Relaxed surfaces of SiC (R3m)

Miller indices refer to the conventional cell with roughly a = 3.1 Å, c = 60.5 Å. A slab's termination, or an adsorbate's site, needn't be the most stable one. Unless it was free, the lattice is the bulk crystal's, which may come from another functional.

A (0 1 -1 23) slab (48 C and 48 Si atoms), relaxed in r2SCAN with the first 36 atoms held:
96
Lattice="3.079 0 0 1.5395 28.6951 0 0 0 24.7146" pbc="T T F"
Si 3.079 26.977 10.345
C 3.079 4.545 10.37
C 3.079 22.241 10.602
Si 3.079 12.314 10.657
C 1.539 11.24 10.834
Si 1.539 1.317 10.892
Si 1.539 19.013 11.125
C 3.079 25.271 11.145
C 3.079 17.936 11.298
Si 3.079 8.016 11.36
C 1.539 6.942 11.536
Si 1.539 22.047 11.672
C 3.079 28.302 11.689
Si 1.539 14.712 11.825
C 3.079 13.639 12.002
Si 3.079 3.718 12.063
C 1.539 2.645 12.241
Si 1.539 25.078 12.216
Si 1.539 10.414 12.528
C 1.539 20.341 12.474
C 3.079 9.34 12.705
Si 1.539 28.112 12.763
Si 3.079 17.113 12.996
C 1.539 23.371 13.017
Si 1.539 6.116 13.231
C 1.539 16.036 13.17
C 3.079 5.042 13.408
Si 3.079 20.147 13.543
C 1.539 26.402 13.561
Si 3.079 12.812 13.696
Si 1.539 1.818 13.934
C 1.539 11.739 13.873
C 3.079 0.746 14.112
Si 3.079 23.178 14.087
C 3.079 18.441 14.345
Si 3.079 8.514 14.399
Si 1.539 5.015 7.064
C 1.539 15.088 7.078
Si 3.079 15.928 7.153
C 3.079 26.879 7.197
C 3.079 28.224 7.496
C 3.079 21.789 7.578
Si 1.539 22.673 7.648
C 1.539 10.763 7.785
Si 3.079 11.635 7.88
Si 1.539 26.082 7.888
C 1.539 3.505 8.021
C 3.079 17.511 8.144
Si 1.539 18.488 8.225
Si 3.079 0.084 8.437
C 1.539 6.485 8.403
Si 3.079 7.415 8.572
C 1.539 24.274 8.587
Si 1.539 14.206 8.71
Si 3.079 3.186 8.913
C 3.079 13.164 8.922
Si 3.079 20.937 9.217
Si 1.539 9.938 9.438
C 1.539 19.858 9.428
C 1.539 27.154 9.401
C 3.079 8.868 9.65
C 3.079 1.476 9.746
Si 3.079 24.013 9.755
Si 3.079 16.599 9.979
C 1.539 15.533 10.103
Si 1.539 5.566 10.219
C 1.539 7.453 14.567
Si 3.079 26.202 14.639
Si 1.539 15.192 14.835
C 3.079 21.419 14.892
C 3.079 14.174 14.993
Si 3.079 4.256 15.139
C 1.539 3.191 15.283
Si 1.539 18.164 15.366
C 3.079 24.486 15.454
Si 1.539 11.008 15.662
C 3.079 9.932 15.767
Si 1.539 28.635 15.852
Si 1.539 21.227 15.998
C 3.079 27.588 15.969
C 1.539 16.499 16.161
C 3.079 5.614 16.34
Si 1.539 6.576 16.411
Si 1.539 24.26 16.592
Si 3.079 13.308 16.689
Si 1.539 2.085 16.755
C 1.539 19.458 16.808
C 1.539 12.407 16.877
C 3.079 1.292 17.116
Si 3.079 8.803 17.221
C 1.539 22.552 17.206
Si 3.079 16.165 17.262
Si 3.079 26.443 17.407
C 1.539 8.016 17.568
Si 3.079 18.716 17.561
C 1.539 25.691 17.76

A (0 1 -1 26) slab (48 C and 48 Si atoms), relaxed in r2SCAN with the first 35 atoms held:
96
Lattice="3.079 0 0 0 30.6519 0 0 0 24.0865" pbc="T T F"
Si 1.539 9.948 10.109
C 0 8.866 10.22
C 0 27.854 10.363
Si 1.539 5.615 10.548
C 0 4.533 10.659
C 1.539 19.86 10.66
Si 1.539 24.604 10.692
Si 1.539 1.283 10.987
Si 0 16.606 10.985
C 0 0.201 11.099
C 1.539 15.521 11.092
Si 0 12.271 11.421
C 1.539 22.852 11.387
Si 1.539 27.599 11.424
C 1.539 11.189 11.532
Si 0 19.601 11.716
Si 0 7.938 11.86
C 1.539 6.856 11.971
C 1.539 25.844 12.115
Si 0 3.605 12.3
C 1.539 2.523 12.41
C 0 17.85 12.412
Si 0 22.594 12.444
Si 1.539 14.596 12.736
Si 0 29.924 12.739
C 0 13.511 12.844
C 1.539 28.843 12.851
C 0 20.841 13.139
Si 1.539 10.26 13.173
Si 0 25.589 13.176
C 0 9.178 13.284
Si 1.539 17.591 13.467
Si 1.539 5.928 13.612
C 0 4.845 13.723
C 0 23.834 13.867
Si 1.539 28.457 7.115
C 0 2.184 7.215
C 0 8.587 7.169
Si 1.539 9.422 7.282
C 0 3.681 7.486
C 1.539 24.951 7.536
Si 1.539 4.79 7.553
C 1.539 19.688 7.657
Si 0 20.562 7.732
Si 1.539 1.311 7.846
C 1.539 26.394 7.935
C 1.539 15.21 8.023
Si 0 24.034 8.129
Si 0 16.084 8.178
C 1.539 10.961 8.346
Si 0 11.94 8.479
C 1.539 29.939 8.45
Si 0 7.492 8.652
C 0 22.132 8.73
C 1.539 6.354 8.772
Si 0 26.584 9.004
Si 1.539 18.634 9.175
C 0 17.556 9.295
Si 0 3.21 9.368
C 1.539 2.228 9.482
Si 1.539 14.3 9.63
Si 0 29.671 9.591
C 0 13.218 9.791
C 0 24.9 9.771
Si 1.539 21.723 9.881
Si 1.539 1.576 14.055
C 0 0.507 14.16
C 1.539 15.812 14.183
Si 1.539 20.569 14.156
Si 0 12.579 14.408
Si 1.539 27.961 14.525
C 1.539 11.557 14.562
C 0 26.887 14.601
C 1.539 18.85 14.839
Si 0 8.326 15.02
Si 1.539 23.553 14.99
C 1.539 7.243 15.051
Si 0 15.612 15.303
Si 0 3.93 15.427
C 1.539 2.875 15.491
C 1.539 21.751 15.667
C 1.539 29.229 15.822
C 0 13.758 15.937
Si 0 18.567 15.888
Si 0 25.654 15.951
Si 0 30.18 15.963
C 0 9.6 16.345
Si 1.539 10.499 16.257
C 1.539 24.859 16.267
Si 1.539 6.036 16.448
Si 0 21.034 16.468
Si 1.539 12.928 16.594
C 0 16.915 16.575
C 0 5.217 16.756
Si 1.539 1.684 16.9
C 0 0.888 17.213

A (10-14) slab (64 C and 64 Si atoms), relaxed in r2SCAN with the first 64 atoms held:
128
Lattice="6.158 0 0 0 20.4482 0 0 0 23.2401" pbc="T T F"
C 1.539 6.331 9.486
C 4.618 6.331 9.486
C 0 11.44 9.487
C 3.079 11.44 9.487
C 1.539 16.558 9.486
C 4.618 16.558 9.486
Si 1.539 4.473 9.814
Si 4.618 4.473 9.814
Si 0 9.581 9.815
Si 3.079 9.581 9.815
Si 1.539 14.693 9.815
Si 4.618 14.693 9.815
C 0 19.187 9.924
C 3.079 19.187 9.924
Si 0 17.328 10.252
Si 3.079 17.328 10.252
C 1.539 1.37 10.362
C 4.618 1.37 10.362
Si 1.539 19.959 10.69
Si 4.618 19.959 10.69
C 0 4.011 10.798
C 3.079 4.011 10.798
C 1.539 9.118 10.799
C 4.618 9.118 10.799
C 0 14.225 10.8
C 3.079 14.225 10.8
Si 0 2.147 11.128
Si 3.079 2.147 11.128
Si 1.539 7.258 11.128
Si 4.618 7.258 11.128
Si 0 12.367 11.128
Si 3.079 12.367 11.128
C 0 6.795 12.112
C 3.079 6.795 12.112
C 1.539 11.904 12.113
C 4.618 11.904 12.113
C 0 17.021 12.112
C 3.079 17.021 12.112
Si 0 4.936 12.44
Si 3.079 4.936 12.44
Si 1.539 10.044 12.441
Si 4.618 10.044 12.441
Si 0 15.157 12.441
Si 3.079 15.157 12.441
C 1.539 19.651 12.55
C 4.618 19.651 12.55
Si 1.539 17.792 12.878
Si 4.618 17.792 12.878
C 0 1.833 12.988
C 3.079 1.833 12.988
Si 0 20.423 13.316
Si 3.079 20.423 13.316
C 1.539 4.475 13.424
C 4.618 4.475 13.424
C 0 9.581 13.425
C 3.079 9.581 13.425
C 1.539 14.689 13.426
C 4.618 14.689 13.426
Si 1.539 2.61 13.754
Si 4.618 2.61 13.754
Si 0 7.722 13.754
Si 3.079 7.722 13.754
Si 1.539 12.83 13.754
Si 4.618 12.83 13.754
C 3.928 5.572 7.046
C 5.314 5.617 7.043
C 3.823 10.867 7.049
C 3.081 16.078 6.987
C 6.157 16.079 6.981
C 2.321 10.861 7.052
Si 3.186 3.812 7.251
Si 6.07 3.873 7.271
Si 1.633 9.247 7.381
Si 4.514 9.26 7.377
Si 0 14.414 7.388
Si 3.081 14.41 7.379
Si 1.539 16.885 7.538
Si 4.62 16.891 7.54
C 1.541 18.707 7.453
C 4.62 18.722 7.465
C 0.012 0.946 7.801
C 3.074 0.957 7.806
Si 0.011 19.553 7.933
Si 3.071 19.553 7.931
C 1.547 3.601 8.116
C 3.078 8.43 8.11
C 6.15 8.679 8.064
C 1.538 13.71 8.129
C 4.621 13.71 8.131
C 4.632 3.383 8.299
Si 1.536 1.667 8.45
Si 6.092 6.779 8.436
Si 4.629 1.574 8.496
Si 3.128 6.666 8.467
Si 1.596 11.88 8.457
Si 4.559 11.879 8.455
C 1.564 7.209 14.738
C 4.592 7.21 14.74
C 0.022 12.346 14.742
C 3.058 12.319 14.731
C 1.539 17.444 14.79
C 4.616 17.466 14.783
Si 1.544 5.378 15.129
Si 4.614 5.378 15.131
Si 3.077 10.469 15.119
Si 1.538 15.539 15.131
Si 0.007 10.523 15.169
Si 4.614 15.589 15.164
Si 0.002 18.307 15.215
Si 3.073 18.311 15.214
C 0.001 20.094 15.242
C 3.076 20.098 15.249
C 1.538 2.239 15.681
C 4.62 2.24 15.682
C 0 4.866 15.957
C 3.079 4.861 15.964
C 1.559 10.01 16.002
C 4.604 10.017 15.995
C 0.01 15.144 16.014
C 3.062 15.127 16.01
Si 4.622 0.394 16.131
Si 3.078 3.146 16.124
Si 0 3.152 16.127
Si 1.535 0.394 16.15
Si 1.164 8.313 16.177
Si 5.002 8.324 16.168
Si 3.456 13.411 16.181
Si 5.773 13.431 16.192

A (0 1 -1 20) slab (48 C and 48 Si atoms), relaxed in r2SCAN with the first 36 atoms held:
96
Lattice="3.079 0 0 0 26.8606 0 0 0 25.3834" pbc="T T F"
C 1.539 1.297 10.524
C 0 8.017 10.527
C 0 21.445 10.526
C 0 11.077 10.858
C 0 14.139 11.19
Si 1.539 4.833 11.273
Si 1.539 18.266 11.276
Si 0 24.978 11.273
C 0 3.771 11.522
C 0 17.208 11.528
C 1.539 23.919 11.524
Si 1.539 7.897 11.608
Si 1.539 10.959 11.939
Si 1.539 0.591 12.271
Si 1.539 14.024 12.274
Si 0 20.739 12.274
C 1.539 6.252 12.526
C 1.539 19.681 12.525
C 0 26.393 12.523
C 1.539 9.312 12.857
C 1.539 12.374 13.189
Si 0 3.068 13.272
Si 0 16.501 13.275
Si 1.539 23.213 13.272
C 1.539 2.006 13.521
C 1.539 15.444 13.527
C 0 22.155 13.523
Si 0 6.133 13.607
Si 0 9.194 13.938
Si 0 12.26 14.273
Si 1.539 18.975 14.273
Si 0 25.687 14.27
C 0 4.487 14.525
C 0 17.916 14.524
C 1.539 24.629 14.522
C 0 7.548 14.856
C 0 15.424 7.213
C 0 16.792 7.363
C 1.539 0.605 7.52
Si 0 1.463 7.547
C 0 7.319 7.536
Si 1.539 11.489 7.487
C 0 20.804 7.527
Si 1.539 21.64 7.539
Si 1.539 8.211 7.596
Si 1.539 14.661 7.966
Si 1.539 17.381 8.254
C 0 3.113 8.419
Si 1.539 4.111 8.396
C 1.539 23.285 8.404
Si 0 24.26 8.423
C 1.539 9.826 8.489
C 1.539 12.913 8.763
Si 0 6.611 9.243
Si 0 19.97 9.191
Si 1.539 26.76 9.231
C 1.539 15.883 9.385
C 1.539 18.915 9.432
C 1.539 5.55 9.53
C 0 25.712 9.528
Si 0 9.692 9.595
Si 0 12.762 9.895
Si 0 2.357 10.301
Si 1.539 22.491 10.318
Si 0 15.781 10.368
C 0 10.558 15.204
Si 1.539 1.295 15.304
Si 1.539 14.71 15.28
Si 0 21.445 15.293
C 0 0.265 15.513
C 0 13.664 15.522
C 1.539 20.396 15.52
Si 1.539 4.368 15.566
Si 1.539 7.38 15.905
Si 1.539 10.487 16.318
Si 0 17.239 16.302
Si 1.539 24 16.329
C 1.539 2.787 16.511
C 1.539 16.188 16.525
C 0 22.944 16.537
C 1.539 5.751 16.786
C 1.539 8.753 17.269
C 1.539 11.932 17.404
Si 0 12.893 17.409
C 0 18.68 17.411
Si 1.539 19.643 17.424
C 1.539 25.464 17.425
Si 0 26.453 17.432
Si 0 2.723 17.591
Si 0 5.506 17.879
Si 0 8.096 18.108
Si 1.539 15.176 18.063
Si 0 21.927 18.072
C 0 1.146 18.444
C 0 14.417 18.465
C 1.539 21.167 18.469

A (10-11) slab (64 C and 64 Si atoms), relaxed in r2SCAN with the first 48 atoms held:
128
Lattice="6.158 0 0 -1.5395 20.1564 0 0 0 24.126" pbc="T T F"
C 1.539 19.582 10.301
C 4.618 19.582 10.301
Si 1.539 17.697 10.384
Si 4.618 17.697 10.384
C 1.539 14.549 10.523
C 4.618 14.549 10.523
Si 1.539 12.663 10.606
Si 4.618 12.663 10.606
Si 1.539 5.125 10.939
Si 4.618 5.125 10.939
C 1.539 7.011 10.856
C 4.618 7.011 10.856
C 1.539 1.977 11.078
C 4.618 1.977 11.078
Si 1.539 0.092 11.161
Si 4.618 0.092 11.161
C 0 12.076 11.522
C 3.079 12.076 11.522
Si 0 10.19 11.605
Si 3.079 10.19 11.605
Si 0 2.648 11.938
Si 3.079 2.648 11.938
C 0 4.539 11.855
C 3.079 4.539 11.855
C 1.539 17.15 12.188
C 4.618 17.15 12.188
Si 1.539 15.259 12.271
Si 4.618 15.259 12.271
C 1.539 9.602 12.521
C 4.618 9.602 12.521
Si 1.539 7.716 12.604
Si 4.618 7.716 12.604
Si 0 17.814 13.048
Si 3.079 17.814 13.048
C 0 19.7 12.965
C 3.079 19.7 12.965
C 0 14.666 13.187
C 3.079 14.666 13.187
Si 0 12.781 13.27
Si 3.079 12.781 13.27
C 0 7.128 13.52
C 3.079 7.128 13.52
Si 0 5.243 13.603
Si 3.079 5.243 13.603
C 0 2.095 13.742
C 3.079 2.095 13.742
Si 0 0.209 13.825
Si 3.079 0.209 13.825
C 1.541 16.902 7.044
C 4.619 16.893 7.026
Si 1.556 15.191 7.156
Si 4.605 15.185 7.153
Si 1.425 7.302 7.409
C 0.023 6.15 7.488
Si 4.774 7.298 7.473
C 0.764 8.962 7.47
C 5.422 8.962 7.475
Si -0.007 17.663 7.669
Si 3.088 17.661 7.68
C 0.002 14.372 7.759
C 3.08 14.357 7.788
C 0 19.49 7.778
C 3.083 19.488 7.792
Si 3.081 12.475 7.88
C 3.09 6.75 8.058
Si 0.009 4.457 8.25
Si 0.003 12.62 8.218
Si 0.002 0.169 8.263
Si 3.079 0.069 8.412
C 0.003 2.093 8.422
Si 3.084 4.895 8.422
C 3.082 1.903 8.477
C 1.543 11.89 8.787
C 4.621 11.89 8.786
Si 1.474 9.971 8.873
Si 4.7 9.971 8.877
C 1.56 4.37 9.235
C 4.612 4.373 9.232
Si 1.585 2.491 9.272
Si 4.579 2.492 9.271
C -0.001 17.039 9.545
Si 0 15.194 9.649
Si 3.079 15.177 9.623
C 3.08 17.032 9.551
C 3.084 9.445 9.726
Si 3.08 7.576 9.903
C 0.01 9.508 9.945
Si -0.008 7.662 10.038
C 1.54 12.231 14.18
C 4.617 12.204 14.168
Si 1.545 10.343 14.267
Si 4.616 10.33 14.296
C 1.539 4.649 14.497
C 4.619 4.655 14.502
Si 1.539 2.79 14.599
Si 4.619 2.81 14.561
C -0.005 17.232 14.837
C 3.083 17.226 14.835
Si -0.005 15.339 14.984
Si 3.082 15.337 14.984
C -0.019 9.686 15.175
C 3.102 9.689 15.187
Si -0.005 7.807 15.34
Si 3.086 7.812 15.352
Si 1.539 17.813 15.601
Si 4.618 17.836 15.595
C 1.527 19.704 15.708
C 4.631 19.716 15.703
C 4.618 14.796 15.762
C 1.538 14.864 15.806
Si 4.616 12.95 16.01
C 1.541 7.181 16.081
C 4.62 7.188 16.103
Si 4.616 0.326 16.183
Si 1.539 13.047 16.153
Si 1.54 5.386 16.358
Si 4.619 5.391 16.361
C 1.54 2.089 16.458
C 4.617 2.104 16.499
Si 1.54 0.189 16.692
Si 0.38 10.615 16.733
Si 2.699 10.617 16.744
C -0.018 12.309 16.77
C 3.093 12.312 16.779
Si 0.022 2.953 17.042
Si 3.057 2.954 17.043
C -0.001 4.664 17.033
C 3.081 4.665 17.035

A (10-11) slab (64 C and 64 Si atoms), relaxed in r2SCAN with the first 48 atoms held:
128
Lattice="6.158 0 0 -1.5395 20.1564 0 0 0 24.126" pbc="T T F"
C 1.539 19.582 10.301
C 4.618 19.582 10.301
Si 1.539 17.697 10.384
Si 4.618 17.697 10.384
C 1.539 14.549 10.523
C 4.618 14.549 10.523
Si 1.539 12.663 10.606
Si 4.618 12.663 10.606
Si 1.539 5.125 10.939
Si 4.618 5.125 10.939
C 1.539 7.011 10.856
C 4.618 7.011 10.856
C 1.539 1.977 11.078
C 4.618 1.977 11.078
Si 1.539 0.092 11.161
Si 4.618 0.092 11.161
C 0 12.076 11.522
C 3.079 12.076 11.522
Si 0 10.19 11.605
Si 3.079 10.19 11.605
Si 0 2.648 11.938
Si 3.079 2.648 11.938
C 0 4.539 11.855
C 3.079 4.539 11.855
C 1.539 17.15 12.188
C 4.618 17.15 12.188
Si 1.539 15.259 12.271
Si 4.618 15.259 12.271
C 1.539 9.602 12.521
C 4.618 9.602 12.521
Si 1.539 7.716 12.604
Si 4.618 7.716 12.604
Si 0 17.814 13.048
Si 3.079 17.814 13.048
C 0 19.7 12.965
C 3.079 19.7 12.965
C 0 14.666 13.187
C 3.079 14.666 13.187
Si 0 12.781 13.27
Si 3.079 12.781 13.27
C 0 7.128 13.52
C 3.079 7.128 13.52
Si 0 5.243 13.603
Si 3.079 5.243 13.603
C 0 2.095 13.742
C 3.079 2.095 13.742
Si 0 0.209 13.825
Si 3.079 0.209 13.825
C 1.548 16.897 7.037
C 4.627 16.888 7.021
Si 1.565 15.186 7.155
Si 4.611 15.181 7.156
Si 1.516 7.272 7.269
C 0.138 6.099 7.395
C -0.647 8.931 7.493
C 0.822 8.936 7.463
Si 4.899 7.244 7.614
Si 0.001 17.655 7.665
Si 3.095 17.656 7.67
C 0.01 14.37 7.762
C 3.088 14.355 7.792
C 0.008 19.482 7.786
C 3.097 19.482 7.783
Si 3.095 12.463 7.856
C 3.148 6.746 8.055
Si 0.059 4.437 8.228
Si 0.018 12.619 8.224
Si 0.012 0.154 8.297
Si 3.094 0.069 8.401
C 0.023 2.089 8.426
Si 3.114 4.903 8.434
C 3.101 1.902 8.471
C 1.56 11.888 8.785
C 4.635 11.888 8.784
Si 1.508 9.973 8.873
Si 4.74 9.974 8.884
C 1.592 4.362 9.24
C 4.651 4.38 9.218
Si 1.606 2.486 9.273
Si 4.598 2.494 9.267
C 0 17.039 9.545
C 3.081 17.033 9.548
Si 0.001 15.193 9.648
Si 3.08 15.176 9.619
C 3.114 9.441 9.723
Si 3.082 7.571 9.904
C 0.045 9.512 9.949
Si -0.051 7.66 10.01
C 1.541 12.232 14.183
C 4.618 12.206 14.17
Si 1.546 10.345 14.267
Si 4.617 10.332 14.295
C 1.54 4.648 14.497
C 4.619 4.654 14.501
Si 1.539 2.79 14.598
Si 4.619 2.809 14.56
C -0.004 17.233 14.835
C 3.083 17.227 14.834
Si -0.004 15.341 14.982
Si 3.082 15.339 14.983
C -0.019 9.689 15.177
C 3.103 9.692 15.188
Si -0.005 7.812 15.339
Si 3.085 7.817 15.35
Si 1.54 17.809 15.605
Si 4.618 17.831 15.6
C 1.527 19.703 15.711
C 4.63 19.715 15.705
C 4.619 14.798 15.763
C 1.539 14.867 15.807
Si 4.617 12.952 16.009
C 1.539 7.184 16.073
C 4.619 7.188 16.091
Si 4.616 0.328 16.18
Si 1.54 13.05 16.151
Si 1.54 5.387 16.352
Si 4.619 5.392 16.355
C 1.54 2.091 16.46
C 4.618 2.105 16.499
Si 1.54 0.193 16.681
Si 0.381 10.617 16.736
Si 2.699 10.62 16.744
C -0.016 12.312 16.771
C 3.094 12.315 16.777
Si 0.021 2.956 17.042
Si 3.058 2.958 17.043
C -0.001 4.667 17.032
C 3.081 4.668 17.033

A (11-29) slab (56 C and 56 Si atoms), relaxed in r2SCAN with the first 44 atoms held:
112
Lattice="5.333 0 0 -0.8888 20.6596 0 0 0 24.7401" pbc="T T F"
Si 4.444 8.756 10.377
C 3.555 15.853 10.426
C 1.778 2.899 10.614
Si 0 16.462 10.565
Si 0 3.509 10.753
C 4.444 10.597 10.8
Si 2.666 11.208 10.94
C 0 18.302 10.987
Si 1.778 18.914 11.128
C 0 5.349 11.175
Si 3.555 5.961 11.316
C 2.666 13.047 11.362
C 2.666 0.094 11.55
Si 0.889 13.663 11.503
Si 4.444 0.71 11.691
C 3.555 7.801 11.738
Si 1.778 8.412 11.878
C 0.889 15.509 11.926
C 4.444 2.555 12.114
Si 2.666 16.118 12.066
Si 2.666 3.165 12.254
C 1.778 10.252 12.3
Si 0 10.863 12.44
C 2.666 17.958 12.488
Si 4.444 18.57 12.628
C 2.666 5.005 12.676
Si 0.889 5.616 12.816
C 0 12.703 12.862
Si 3.555 13.319 13.003
C 4.444 20.409 13.05
Si 1.778 0.366 13.191
C 0.889 7.457 13.238
Si 4.444 8.068 13.378
C 3.555 15.164 13.427
C 1.778 2.211 13.615
Si 0 15.774 13.566
Si 0 2.821 13.754
C 4.444 9.908 13.801
Si 2.666 10.519 13.941
C 0 17.614 13.988
Si 1.778 18.225 14.129
C 0 4.66 14.176
Si 3.555 5.272 14.317
C 2.666 12.359 14.363
C -0.015 1.093 7.014
C -0.348 13.415 7.255
Si 3.655 14.634 7.292
Si 1.556 1.771 7.442
C 3.605 16.41 7.411
C 1.76 3.527 7.616
C 4.584 12.079 7.735
Si -0.191 17.198 7.792
Si 0.171 4.241 7.979
C 0.011 18.962 7.98
Si 2.835 11.983 8.128
C -0.016 6.001 8.172
C 2.493 13.751 8.374
Si 1.605 19.618 8.362
C 2.679 0.755 8.525
Si 0.761 14.265 8.504
Si 4.474 1.351 8.6
Si 3.741 6.689 8.576
C 3.56 8.453 8.749
C 0.878 16.145 8.85
Si 2.661 16.754 8.992
C 4.423 3.205 9.074
Si 1.969 9.089 9.124
Si 2.669 3.828 9.194
C 1.788 10.905 9.225
Si -0.007 11.595 9.39
C 2.688 18.609 9.433
C 2.645 5.662 9.641
Si 4.448 19.274 9.602
Si 0.885 6.293 9.76
C -0.008 13.391 9.949
C -0.012 0.431 10.042
Si 3.552 14.007 10.036
Si 1.757 1.059 10.226
C 0.869 8.132 10.222
C 1.792 20.058 14.518
Si 0.884 12.95 14.575
C 3.579 7.1 14.749
Si 3.561 20.648 14.729
Si 1.797 7.709 14.861
C 0.918 14.808 14.942
C 4.438 1.831 15.119
Si 2.661 15.451 15.122
Si 2.67 2.407 15.313
C 1.735 9.582 15.283
Si -0.032 10.223 15.491
C 2.668 17.288 15.519
C 2.642 4.264 15.686
Si 4.408 17.933 15.703
Si 3.787 12.818 15.794
Si 0.884 4.878 15.88
C 0.013 11.989 15.869
C 4.451 19.711 15.987
C 0.865 6.726 16.244
Si 0.816 20.308 16.153
C 3.631 14.478 16.348
Si -0.13 15.312 16.382
Si 4.473 7.394 16.483
C 1.78 1.42 16.585
Si 0.203 2.225 16.562
C 4.412 9.214 16.738
Si 1.53 17.98 16.846
Si 2.676 9.373 16.872
C 0.066 16.978 16.945
Si 3.737 4.687 17.105
C -0.016 3.902 17.157
Si 2.039 7.235 17.553
C 3.54 6.353 17.712

A (0 1 -1 14) slab (40 C and 40 Si atoms), relaxed in r2SCAN with the first 29 atoms held:
80
Lattice="3.079 0 0 0 23.6713 0 0 0 24.9199" pbc="T T F"
C 1.539 20.935 10.689
Si 1.539 0.871 10.828
Si 0 12.71 10.831
Si 0 9.632 11.018
Si 0 6.558 11.208
C 0 23.542 11.255
Si 0 3.481 11.397
Si 1.539 15.32 11.399
C 1.539 2.476 11.821
C 0 14.32 11.826
C 0 11.238 12.011
Si 0 17.927 11.965
C 0 8.164 12.201
C 0 5.092 12.392
C 1.539 16.926 12.391
Si 1.539 20.534 12.531
C 0 19.533 12.957
Si 1.539 11.308 13.099
Si 0 23.14 13.097
Si 1.539 8.231 13.287
Si 1.539 5.157 13.477
C 1.539 22.14 13.523
Si 1.539 2.08 13.665
Si 0 13.918 13.667
C 0 1.075 14.089
C 1.539 12.919 14.094
Si 1.539 16.525 14.233
C 1.539 9.836 14.279
C 1.539 6.762 14.469
Si 0 6.152 7.146
Si 1.539 18.005 7.133
C 0 17.176 7.248
C 1.539 5.216 7.271
C 0 13.161 7.725
C 1.539 19.766 7.723
C 0 11.8 7.841
Si 0 20.724 7.77
Si 1.539 23.429 7.765
C 0 7.764 7.875
C 0 22.401 8.365
Si 1.539 13.903 8.511
Si 1.539 11.138 8.727
Si 0 2.309 8.77
Si 1.539 7.969 8.836
C 1.539 1.316 8.92
Si 0 16.605 9.023
Si 1.539 4.927 9.094
C 1.539 15.612 9.438
C 0 3.923 9.564
C 1.539 9.597 9.849
Si 1.539 19.293 9.751
C 1.539 12.633 9.872
C 1.539 6.501 10.15
C 0 18.26 10.084
Si 0 21.939 10.243
C 1.539 3.678 14.631
C 0 15.534 14.609
Si 0 19.124 14.822
C 1.539 18.128 15.225
Si 0 9.943 15.396
Si 1.539 21.809 15.42
Si 0 6.814 15.511
Si 0 3.745 15.677
C 0 20.798 15.784
Si 0 0.643 16.031
Si 1.539 12.48 16.032
C 0 11.538 16.24
C 1.539 23.403 16.311
Si 0 15.158 16.529
C 0 5.34 16.623
C 0 8.383 16.62
C 1.539 14.196 16.701
C 0 2.357 16.978
Si 1.539 17.736 17.249
C 0 16.786 17.358
Si 0 20.082 17.48
Si 1.539 7.969 17.591
Si 1.539 5.41 17.688
Si 1.539 2.846 17.909
C 1.539 19.409 18.019

A (1 0 -1 19) slab (40 C and 40 Si atoms), relaxed in r2SCAN with the first 31 atoms held:
80
Lattice="3.079 0 0 -1.5395 26.2809 0 0 0 23.8493" pbc="T T F"
C 1.539 20.854 10.011
Si 0 24.981 10.03
C 0 11.068 10.098
Si 1.539 15.196 10.116
Si 0 21.909 10.286
C 0 7.999 10.351
C 0 4.93 10.606
C 0 1.86 10.86
C 0 18.356 10.946
Si 0 12.695 11.054
C 1.539 25.073 11.113
Si 1.539 19.407 11.224
Si 0 9.622 11.31
Si 0 6.553 11.565
Si 0 3.483 11.819
C 1.539 15.859 11.88
Si 0 0.414 12.073
C 1.539 12.782 12.141
C 0 22.567 12.054
Si 0 16.909 12.159
Si 1.539 23.622 12.329
C 1.539 9.713 12.394
C 1.539 6.643 12.649
C 1.539 3.573 12.903
C 1.539 20.069 12.989
Si 1.539 14.408 13.097
C 1.539 0.506 13.156
Si 0 21.121 13.267
Si 1.539 11.335 13.354
Si 1.539 8.266 13.608
Si 1.539 5.197 13.862
C 0 14.975 6.922
Si 0 8.633 7.148
C 1.539 21.836 7.139
Si 0 6.068 7.281
Si 1.54 15.725 7.337
Si 0 3.133 7.415
Si 1.54 26.092 7.754
C 1.54 12.465 7.917
Si 0 13.426 7.94
C 1.539 9.279 7.984
Si 1.539 23.409 8.003
C 0 19.256 8.064
Si 1.539 20.246 8.097
C 1.539 6.237 8.378
C 1.539 3.217 8.551
C 1.54 0.141 8.818
C 1.539 16.714 8.891
Si 1.539 11.001 8.977
Si 0 17.763 9.123
C 0 23.405 9.098
Si 1.539 7.848 9.303
Si 1.539 4.796 9.542
Si 1.539 1.769 9.754
C 0 14.151 9.849
C 0 17.496 14.044
Si 1.54 2.15 14.131
C 0 14.461 14.061
C 1.54 24.308 14.096
Si 1.539 18.556 14.292
Si 0 25.357 14.407
C 0 8.36 14.558
C 0 11.431 14.621
C 0 5.351 15.018
C 0 2.263 15.237
Si 0 15.943 15.215
C 0 21.865 15.181
Si 1.539 22.847 15.18
Si 0 13.184 15.442
Si 0 9.835 15.721
Si 0 7.069 15.913
C 1.539 19.354 15.98
Si 0 20.19 15.994
Si 0 0.629 16.098
C 1.539 15.316 16.086
C 0 26.019 16.134
C 1.539 13.945 16.206
Si 0 3.905 16.267
C 1.539 9.194 16.595
C 1.539 7.821 16.689
